Relaxed structures from a DFT study of one Rh atom on free-standing monolayer InSe with one Se vacancy in the upper face

They can include metastable forms and reference structures, such as a clean host or a free molecule. Learned potentials proposed many of the starting structures, and made any amorphous part.

A slab (In32RhSe31, net moment 3 μB), relaxed in r2SCAN+rVV10:
64
Lattice="16.0297 0 0 -8.0149 13.8821 0 0 0 19" pbc="T T F"
Se -0.001 0.002 6.811
Se 8.013 0.001 6.844
Se -2.005 3.485 6.828
Se 2.004 3.485 6.83
Se 6.011 3.473 6.846
Se 10.017 3.473 6.844
Se -0.001 6.945 6.846
Se 4.009 6.942 6.849
Se 8.015 6.941 6.844
Se -6.002 10.404 6.829
Se -2.003 10.409 6.844
Se 2.001 10.411 6.842
Se 5.998 10.403 6.828
Se -3.996 13.878 6.83
Se 3.995 13.876 6.825
Se -4.006 6.944 6.853
In 2.007 1.159 8.084
In 6.01 1.159 8.119
In 10.019 1.157 8.114
In 14.019 1.159 8.082
In -0.003 4.628 8.118
In 4.004 4.628 8.121
In 8.013 4.629 8.122
In 12.021 4.627 8.12
In -2 8.099 8.128
In 2.004 8.099 8.121
In 6.014 8.098 8.122
In 10.017 8.098 8.123
In -4.008 11.567 8.113
In 0 11.569 8.117
In 4.005 11.567 8.116
In 8.012 11.564 8.082
In 1.929 1.116 10.885
In 14.09 1.117 10.882
In 6.004 1.162 10.904
In 10.024 1.16 10.9
In -0.003 4.627 10.904
In 4.005 4.622 10.907
In 8.012 4.628 10.909
In 12.022 4.622 10.905
In -2.005 8.102 10.915
In 2.002 8.099 10.907
In 6.016 8.103 10.909
In 10.011 8.102 10.909
In -4.013 11.568 10.899
In -0.006 11.566 10.903
In 4.005 11.568 10.902
In 8.013 11.65 10.881
Se 3.984 0.004 12.159
Se 8.013 0.003 12.171
Se 12.04 0.004 12.161
Se 14.029 3.45 12.163
Se 1.994 3.451 12.163
Se 6.007 3.472 12.187
Se 10.016 3.47 12.182
Se -0.001 6.938 12.182
Se 4.007 6.941 12.178
Se 8.012 6.942 12.189
Se 12.017 6.94 12.18
Se -2.01 10.416 12.184
Se 2.002 10.414 12.179
Se 6.023 10.43 12.163
Se 10.001 10.429 12.163
Rh 8.008 13.881 12.169

A slab (In32RhSe31, net moment 3 μB), relaxed in r2SCAN+rVV10:
64
Lattice="16.0297 0 0 -8.0149 13.8821 0 0 0 19" pbc="T T F"
Se 0.013 0.009 6.657
Se 2.002 3.494 6.738
Se -3.99 13.872 6.738
Se 8.02 -0.001 6.808
Se 12.068 0 6.814
Se -1.996 3.467 6.804
Se 6.014 3.473 6.774
Se 10.029 3.483 6.799
Se -4.009 6.942 6.826
Se 4.008 6.949 6.809
Se 8.03 6.945 6.799
Se 0.002 6.957 6.782
Se -6.012 10.421 6.802
Se -1.991 10.408 6.781
Se 2.004 10.414 6.775
Se 6.031 10.452 6.813
In 1.998 1.156 8.002
In 10.047 1.155 8.027
In 0.017 4.638 8.05
In 6.023 8.125 8.027
In -3.992 11.58 8.049
In 14.118 1.143 8.078
In 5.987 1.158 8.052
In 3.995 4.608 8.051
In 8.007 4.624 8.065
In 12.043 4.62 8.09
In -1.994 8.105 8.075
In 1.995 8.109 8.069
In 10.021 8.121 8.09
In 0.003 11.558 8.069
In 3.996 11.564 8.053
In 8.047 11.657 8.073
In 1.694 0.983 10.808
In 5.926 1.153 10.838
In 10.014 1.18 10.808
In 0.004 4.626 10.835
In 3.961 4.559 10.837
In 7.998 4.617 10.85
In 6.029 8.083 10.808
In 3.958 11.544 10.85
In -4.01 11.576 10.834
In 14.382 0.987 10.88
In 12.056 4.58 10.875
In -2.002 8.101 10.863
In 1.997 8.102 10.858
In 9.994 8.151 10.875
In -0.004 11.563 10.857
In 8.038 11.95 10.876
Se 3.867 0.019 12.064
Se 7.993 0.019 12.082
Se 1.95 3.345 12.065
Se -1.939 3.373 12.088
Se 5.99 3.459 12.123
Se 10.007 3.467 12.127
Se 0.005 6.934 12.135
Se 4.012 6.914 12.082
Se 8.007 6.932 12.127
Se 12.014 6.937 12.114
Se -2.012 10.423 12.134
Se -6.067 10.517 12.088
Se 2.001 10.413 12.17
Se 11.982 0.206 12.337
Se 6.16 10.269 12.343
Rh 5.851 12.629 12.273

A slab (In32RhSe31, net moment 3 μB), relaxed in r2SCAN+rVV10:
64
Lattice="16.0297 0 0 -8.0149 13.8821 0 0 0 19" pbc="T T F"
Rh 0.012 2.363 6.155
Se 15.972 0.084 7.314
Se 8 6.925 7.346
Se -5.97 10.396 7.289
Se 5.963 10.391 7.272
Se 7.978 0.02 7.432
Se 12.015 0.026 7.378
Se 5.971 3.442 7.386
Se 10.005 3.455 7.375
Se -3.986 6.943 7.374
Se -0.006 6.918 7.425
Se 3.971 6.926 7.387
Se -2.005 10.422 7.391
Se 1.988 10.42 7.372
Se 3.93 0.009 7.45
Se -1.908 3.429 7.493
Se 1.869 3.396 7.574
In 7.987 4.62 8.638
In 11.973 4.647 8.648
In 6.001 8.115 8.612
In 10.004 8.109 8.605
In 8.004 11.492 8.586
In 4.013 11.575 8.619
In 5.951 1.14 8.714
In 10.017 1.143 8.685
In 4.024 4.64 8.688
In -1.997 8.121 8.68
In 1.987 8.124 8.675
In -4.028 11.549 8.678
In -0.004 11.571 8.676
In 13.988 1.091 8.821
In 1.921 1.033 8.867
In -0.036 4.714 8.884
In 7.973 4.613 11.425
In 10.002 8.11 11.393
In 6.045 8.164 11.403
In 4.095 11.638 11.406
In 8.207 11.87 11.445
In 5.884 1.135 11.504
In 10.089 1.157 11.475
In 3.914 4.565 11.493
In 12.039 4.618 11.451
In -1.983 8.141 11.471
In 2.015 8.159 11.463
In -4.02 11.577 11.474
In 0.03 11.594 11.46
In 1.425 0.858 11.628
In 14.397 1.185 11.63
In -0.013 4.702 11.661
Se 6.156 10.53 12.606
Se 3.811 0.002 12.725
Se 8.005 0.036 12.705
Se 12.183 0.05 12.705
Se 5.973 3.473 12.729
Se 10.003 3.494 12.699
Se 8.007 6.941 12.672
Se -4.016 6.959 12.672
Se 4.03 6.957 12.664
Se 10.03 10.374 12.72
Se -1.982 10.455 12.737
Se 2.086 10.487 12.706
Se 1.942 3.352 12.757
Se 13.982 3.54 12.845
Se 0.024 7.065 12.821

A slab (In32RhSe31, net moment 3 μB), relaxed in r2SCAN+rVV10:
64
Lattice="16.0297 0 0 -8.0149 13.8821 0 0 0 19" pbc="T T F"
Se 15.862 0.252 6.463
Se -5.777 10.101 6.544
Rh 8.559 11.818 6.577
Se -4.024 13.843 6.932
Se 8.008 0.001 6.992
Se 2.034 3.536 6.985
Se 6.024 3.463 6.996
Se 10.023 3.463 7.028
Se 0.032 6.949 6.96
Se 8.01 6.914 7.05
Se -1.944 10.396 6.983
Se 2.07 10.414 7.012
Se 6.204 10.516 7.015
Se 14.02 3.471 7.057
Se 12.047 6.868 7.082
Se 4.067 6.993 7.06
Se 3.985 13.873 7.055
In 1.822 1.064 7.932
In -4.133 11.449 8.085
In 5.975 1.134 8.241
In 14.1 1.096 8.22
In 10.03 8.129 8.243
In 9.991 1.155 8.301
In 4.045 4.644 8.276
In 8.018 4.601 8.309
In 0.01 4.657 8.259
In -1.964 8.087 8.259
In 2.007 8.103 8.282
In 6.079 8.196 8.3
In 4.098 11.546 8.283
In 0.034 11.565 8.256
In 12.022 4.576 8.352
In 7.963 11.614 8.939
In 1.902 1.128 10.792
In -4.123 11.534 10.904
In 5.982 1.16 11.027
In -0.014 4.634 11.039
In -2.003 8.089 11.04
In -0.028 11.568 11.032
In 14.295 0.922 11.066
In 10.023 1.159 11.084
In 4.02 4.615 11.056
In 8.023 4.621 11.098
In 12.032 4.553 11.125
In 1.968 8.089 11.069
In 6.038 8.199 11.108
In 9.952 8.217 11.06
In 4.008 11.522 11.088
In 7.869 12.118 11.681
Se 1.971 3.349 12.23
Se -2.094 10.444 12.238
Se -4.158 13.877 12.154
Se 12.099 0 12.279
Se 14.103 3.31 12.29
Se 4.008 6.946 12.312
Se 8.017 6.959 12.346
Se 11.985 6.957 12.276
Se 1.958 10.409 12.339
Se -0.037 13.877 12.324
Se 6 3.448 12.352
Se 10.008 3.448 12.408
Se -0.023 6.92 12.364
Se -6.077 10.541 12.399
Se 5.945 10.449 12.537

A slab (In32RhSe31, net moment 3 μB), relaxed in r2SCAN+rVV10:
64
Lattice="16.0297 0 0 -8.0149 13.8821 0 0 0 19" pbc="T T F"
Rh 5.963 12.717 6.155
Se 1.998 3.526 7.292
Se 6.034 3.478 7.346
Se 7.968 13.807 7.314
Se -3.965 13.864 7.277
Se 10.064 3.463 7.388
Se -0.008 6.948 7.393
Se 12.023 6.914 7.435
Se 3.995 6.971 7.374
Se 8.036 6.95 7.376
Se -2.002 10.407 7.375
Se 2.028 10.432 7.428
Se 10 10.408 7.384
Se 0.032 13.871 7.391
Se 14.057 3.412 7.452
Se 6.002 10.532 7.506
Se 4.139 13.816 7.572
In 2.073 1.197 8.588
In 6.002 1.154 8.614
In 4.006 4.622 8.606
In 8.035 4.62 8.639
In 6.019 8.057 8.649
In -4.014 11.584 8.623
In 10.001 1.177 8.691
In 0.027 4.632 8.679
In 12.067 4.597 8.715
In -2.003 8.106 8.679
In 1.982 8.104 8.682
In 10.03 8.118 8.688
In -0.014 11.554 8.679
In 8.095 11.59 8.827
In 14.17 1.16 8.868
In 3.948 11.512 8.888
In 1.647 1.182 11.448
In 5.939 1.166 11.406
In 4.007 4.619 11.395
In 8.048 4.612 11.427
In -4.108 11.622 11.411
In 10.12 1.121 11.495
In 12.106 4.541 11.504
In 0.002 4.625 11.475
In -2.039 8.124 11.463
In 1.957 8.106 11.473
In 6.01 8.129 11.452
In 9.984 8.172 11.478
In -0.057 11.56 11.467
In 14.572 0.817 11.628
In 7.809 11.891 11.637
In 3.949 11.534 11.665
Se 3.835 0.079 12.608
Se 7.991 0.024 12.667
Se -1.905 3.311 12.725
Se 10.037 3.45 12.73
Se 2.032 3.511 12.721
Se 6.017 3.477 12.675
Se 3.997 6.936 12.674
Se 8.003 6.929 12.7
Se 11.997 6.928 12.706
Se -0.047 6.95 12.739
Se -2.107 10.457 12.71
Se 9.897 10.538 12.709
Se 12.157 0.02 12.76
Se 1.886 10.382 12.824
Se 5.974 10.351 12.845

A slab (In32RhSe31, net moment 3 μB), relaxed in r2SCAN+rVV10:
64
Lattice="16.0297 0 0 -8.0149 13.8821 0 0 0 19" pbc="T T F"
Se 0.141 0.038 6.462
Se 11.899 0.009 6.575
Se 5.993 10.395 6.719
Se 2.03 3.474 6.787
Se 6.02 3.487 6.827
Se -0.027 6.874 6.843
Se 3.998 6.919 6.819
Se 8.035 6.945 6.814
Se -1.99 10.365 6.833
Se -3.954 13.859 6.806
Se 10.004 3.469 6.888
Se 12.039 6.882 6.88
Se -6.004 10.424 6.948
Se 2.027 10.398 6.928
Se 0.017 13.876 6.89
Se 14.015 3.217 7.117
In 14.079 0.658 7.973
In 1.991 1.125 8.018
In 6.01 8.123 8.037
In 4.07 11.692 8.041
In 7.957 11.726 7.982
In 10.084 1.13 8.114
In 6.011 1.176 8.101
In 0.03 4.549 8.11
In 4.003 4.613 8.108
In 7.998 4.653 8.127
In 1.989 8.041 8.104
In -1.996 8.066 8.138
In 10.025 8.069 8.134
In -0.016 11.547 8.127
In -3.946 11.58 8.134
In 12.017 4.572 8.177
Rh 6.093 12.476 9.783
In 6.018 8.223 10.818
In 1.963 0.993 10.866
In 6.008 1.212 10.877
In 10.001 1.196 10.93
In 0.034 4.543 10.876
In 3.993 4.606 10.902
In 11.976 4.622 10.948
In 7.97 4.716 10.913
In 1.982 8.029 10.881
In -1.996 8.06 10.929
In 9.992 8.156 10.912
In -3.917 11.578 10.917
In -0.054 11.559 10.904
In 13.837 0.851 11.041
In 3.823 11.774 11.018
In 8.38 12.453 11.032
Se 6.143 10.701 11.799
Se 14.041 3.264 12.05
Se 7.983 0.009 12.149
Se 1.994 3.324 12.145
Se 4.043 6.974 12.128
Se -6.054 10.553 12.062
Se 4.058 0.02 12.17
Se 6.004 3.503 12.196
Se 9.945 3.515 12.203
Se -0.003 6.847 12.191
Se 7.964 7.044 12.178
Se 12.002 6.951 12.209
Se -1.985 10.362 12.239
Se 1.965 10.365 12.152
Se 11.785 0.079 12.538

A slab (In32RhSe31, net moment 3 μB), relaxed in r2SCAN+rVV10:
64
Lattice="16.0297 0 0 -8.0149 13.8821 0 0 0 19" pbc="T T F"
Se 5.96 10.047 6.5
Se -0.028 0.145 6.741
Se 12.027 0.142 6.931
Rh 6.035 12.311 6.95
Se 1.994 3.431 7.128
Se -2 3.533 7.119
Se 6.015 3.451 7.127
Se 10.021 3.456 7.146
Se 8.043 6.897 7.14
Se -4.012 6.966 7.144
Se 0.012 6.97 7.096
Se -6.008 10.421 7.102
Se -1.984 10.414 7.108
Se 2.025 10.424 7.095
Se -4.024 13.873 7.134
Se 8.036 0.001 7.166
Se 3.99 6.876 7.157
In 14.088 1.155 8.293
In 6.016 8.147 8.312
In 8.077 11.681 8.35
In 1.905 1.085 8.366
In 5.997 1.147 8.409
In 10.058 1.146 8.43
In 3.998 4.567 8.416
In 8.011 4.599 8.421
In 12.021 4.641 8.401
In 0.018 4.661 8.375
In -1.986 8.106 8.396
In 2.011 8.114 8.384
In 10.008 8.12 8.406
In -3.992 11.549 8.385
In 0.023 11.547 8.397
In 4.01 11.598 8.371
In 14.313 1.011 11.105
In 6.049 8.177 11.112
In 1.64 0.972 11.187
In 5.956 1.161 11.196
In 10.1 1.159 11.219
In 0.019 4.643 11.156
In 3.99 4.562 11.197
In 8.007 4.616 11.207
In 12.046 4.599 11.184
In -1.988 8.108 11.186
In 2.001 8.114 11.171
In 10.003 8.152 11.192
In -4.006 11.564 11.168
In 0.015 11.557 11.184
In 3.999 11.579 11.161
In 8.07 11.902 11.169
Se 3.855 0.017 12.381
Se 8.026 0.009 12.426
Se 12.194 0.019 12.408
Se 1.945 3.35 12.407
Se 14.09 3.354 12.372
Se -4.006 6.946 12.439
Se 4.043 6.953 12.378
Se 7.998 6.967 12.432
Se -6.063 10.51 12.442
Se 6.104 10.536 12.366
Se 6.005 3.457 12.5
Se 10.036 3.474 12.481
Se 0.013 6.94 12.467
Se -2.003 10.425 12.467
Se 2.023 10.418 12.479

A slab (In32RhSe31, net moment 3 μB), relaxed in r2SCAN+rVV10:
64
Lattice="16.0297 0 0 -8.0149 13.8821 0 0 0 19" pbc="T T F"
Se -0.002 0 6.679
Se -2.013 3.502 6.92
Se 2.01 3.502 6.92
Se -5.989 10.39 6.919
Se 5.986 10.39 6.919
Se -3.978 13.873 6.92
Se 3.975 13.873 6.92
Se 8.013 0.007 6.992
Se 6.012 3.473 6.979
Se 10.014 3.473 6.979
Se -0.002 6.94 6.965
Se 4.012 6.938 6.992
Se 8.013 6.938 6.979
Se 12.015 6.938 6.992
Se -2.007 10.413 6.965
Se 2.003 10.413 6.965
In 1.974 1.141 8.092
In 14.052 1.141 8.092
In 8.013 11.601 8.092
In 5.996 1.157 8.25
In 10.03 1.157 8.25
In -0.001 4.614 8.227
In 3.999 4.616 8.25
In 12.027 4.616 8.25
In -1.999 8.102 8.242
In 1.996 8.102 8.242
In 6.016 8.11 8.25
In 10.01 8.11 8.25
In -4.022 11.576 8.227
In -0.002 11.562 8.242
In 4.018 11.576 8.227
In 8.013 4.628 8.258
Rh -0.002 0 9.552
In 1.828 1.057 11.042
In 14.199 1.056 11.042
In 5.975 1.162 11.037
In 10.051 1.162 11.037
In -0.002 4.602 11.013
In 3.992 4.596 11.037
In 8.013 4.628 11.044
In 12.034 4.596 11.037
In -2.001 8.101 11.026
In 1.997 8.101 11.026
In 6.03 8.126 11.037
In 9.996 8.126 11.037
In -4.032 11.582 11.013
In -0.002 11.563 11.026
In 4.028 11.582 11.013
In 8.013 11.769 11.041
Se 3.929 0.014 12.288
Se 8.013 0.007 12.283
Se 12.098 0.014 12.287
Se 1.975 3.398 12.288
Se 14.051 3.398 12.287
Se 6.006 3.469 12.321
Se 10.02 3.469 12.321
Se -0.002 6.922 12.295
Se 4.011 6.938 12.283
Se 8.013 6.946 12.32
Se 12.015 6.938 12.284
Se -2.022 10.422 12.295
Se 2.019 10.422 12.295
Se 6.059 10.472 12.287
Se 9.967 10.472 12.287

A slab (In32RhSe31, net moment 3 μB), relaxed in r2SCAN+rVV10:
64
Lattice="16.0297 0 0 -8.0149 13.8821 0 0 0 19" pbc="T T F"
Rh -0.03 2.36 6.154
Se 0.037 0.077 7.313
Se 8.01 6.913 7.346
Se -5.983 10.381 7.276
Se 5.949 10.384 7.291
Se 3.994 0.014 7.381
Se 8.03 0.009 7.434
Se 6.005 3.443 7.376
Se 10.039 3.431 7.387
Se -3.991 6.916 7.389
Se -0.014 6.906 7.429
Se 3.966 6.932 7.375
Se -2.008 10.409 7.374
Se 1.984 10.41 7.392
Se 1.887 3.415 7.502
Se 4.064 13.879 7.451
Se -1.89 3.386 7.575
In 4.037 4.636 8.65
In 8.023 4.609 8.638
In 6.006 8.097 8.606
In 10.008 8.104 8.613
In 8.004 11.486 8.586
In -4.032 11.564 8.621
In 5.992 1.132 8.688
In 10.058 1.129 8.716
In 11.985 4.63 8.689
In -2.007 8.113 8.677
In 1.978 8.109 8.682
In 4.007 11.537 8.679
In -0.016 11.56 8.678
In 2.021 1.076 8.826
In 14.087 1.023 8.867
In 0.013 4.702 8.888
In 8.037 4.6 11.426
In 6.009 8.099 11.394
In 9.966 8.151 11.404
In -4.113 11.626 11.409
In 7.806 11.86 11.447
In 5.921 1.145 11.477
In 10.126 1.123 11.505
In 3.971 4.607 11.452
In 12.096 4.553 11.494
In -2.034 8.146 11.465
In 1.964 8.129 11.473
In -0.049 11.582 11.462
In 4 11.563 11.475
In 14.583 0.85 11.629
In 1.614 1.171 11.634
In -0.008 4.689 11.666
Se 9.856 10.517 12.607
Se 3.828 0.037 12.709
Se 8.005 0.024 12.707
Se 6.006 3.482 12.7
Se 10.037 3.461 12.731
Se 3.998 6.947 12.673
Se 8.003 6.928 12.673
Se 11.98 6.945 12.666
Se 1.963 10.442 12.74
Se 5.982 10.363 12.721
Se -2.105 10.474 12.708
Se 4.185 13.871 12.726
Se 14.067 3.34 12.761
Se 2.028 3.527 12.846
Se -0.043 7.053 12.823

A slab (In32RhSe31, net moment 3 μB), relaxed in r2SCAN+rVV10:
64
Lattice="16.0297 0 0 -8.0149 13.8821 0 0 0 19" pbc="T T F"
Se 0.107 0.101 6.463
Se 5.96 10.296 6.58
Se 3.987 13.866 6.727
Se 4.027 0.015 6.788
Se 2.013 3.525 6.81
Se 6.032 3.465 6.831
Se 10.033 3.481 6.815
Se -0.033 6.971 6.838
Se -2.075 10.415 6.846
Se -0.023 13.878 6.819
Se -1.988 3.465 6.948
Se 8.007 6.924 6.89
Se 4.013 6.954 6.893
Se 11.981 6.979 6.885
Se 2.005 10.432 6.93
Se 9.795 10.525 7.118
In 14.137 1.024 7.983
In 10.039 1.138 8.037
In 1.974 1.158 8.021
In 4.147 11.552 8.047
In 7.614 11.863 7.974
In 5.999 1.154 8.111
In 4.026 4.614 8.106
In 8.03 4.595 8.13
In 12.003 4.641 8.136
In 0.042 4.668 8.137
In -2.026 8.116 8.142
In 1.979 8.089 8.13
In 6.022 8.163 8.117
In -4.059 11.629 8.112
In -0.055 11.578 8.105
In 9.968 8.116 8.179
Rh 5.84 12.917 9.784
In 10.13 1.093 10.817
In 5.987 1.149 10.904
In 1.843 1.197 10.867
In 8.07 4.54 10.916
In 4.056 4.593 10.881
In 12.061 4.568 10.914
In 0.056 4.696 10.92
In -2.032 8.118 10.933
In 1.971 8.052 10.907
In 6.037 8.059 10.934
In -4.061 11.637 10.878
In -0.069 11.578 10.883
In 14.981 1.025 11.035
In 9.99 8.056 10.95
In 4.094 11.299 11.02
In 7.661 11.557 11.042
Se 4.326 13.846 11.795
Se 8.063 0.009 12.13
Se 3.877 0.06 12.148
Se -1.901 3.356 12.064
Se 9.85 10.523 12.051
Se 6.038 3.443 12.199
Se 10.083 3.368 12.179
Se 2.049 3.5 12.171
Se 4.001 6.906 12.153
Se 8.018 6.851 12.207
Se 12.021 6.912 12.21
Se -0.032 6.977 12.241
Se 1.944 10.396 12.156
Se -2.085 10.451 12.194
Se 5.965 10.165 12.537
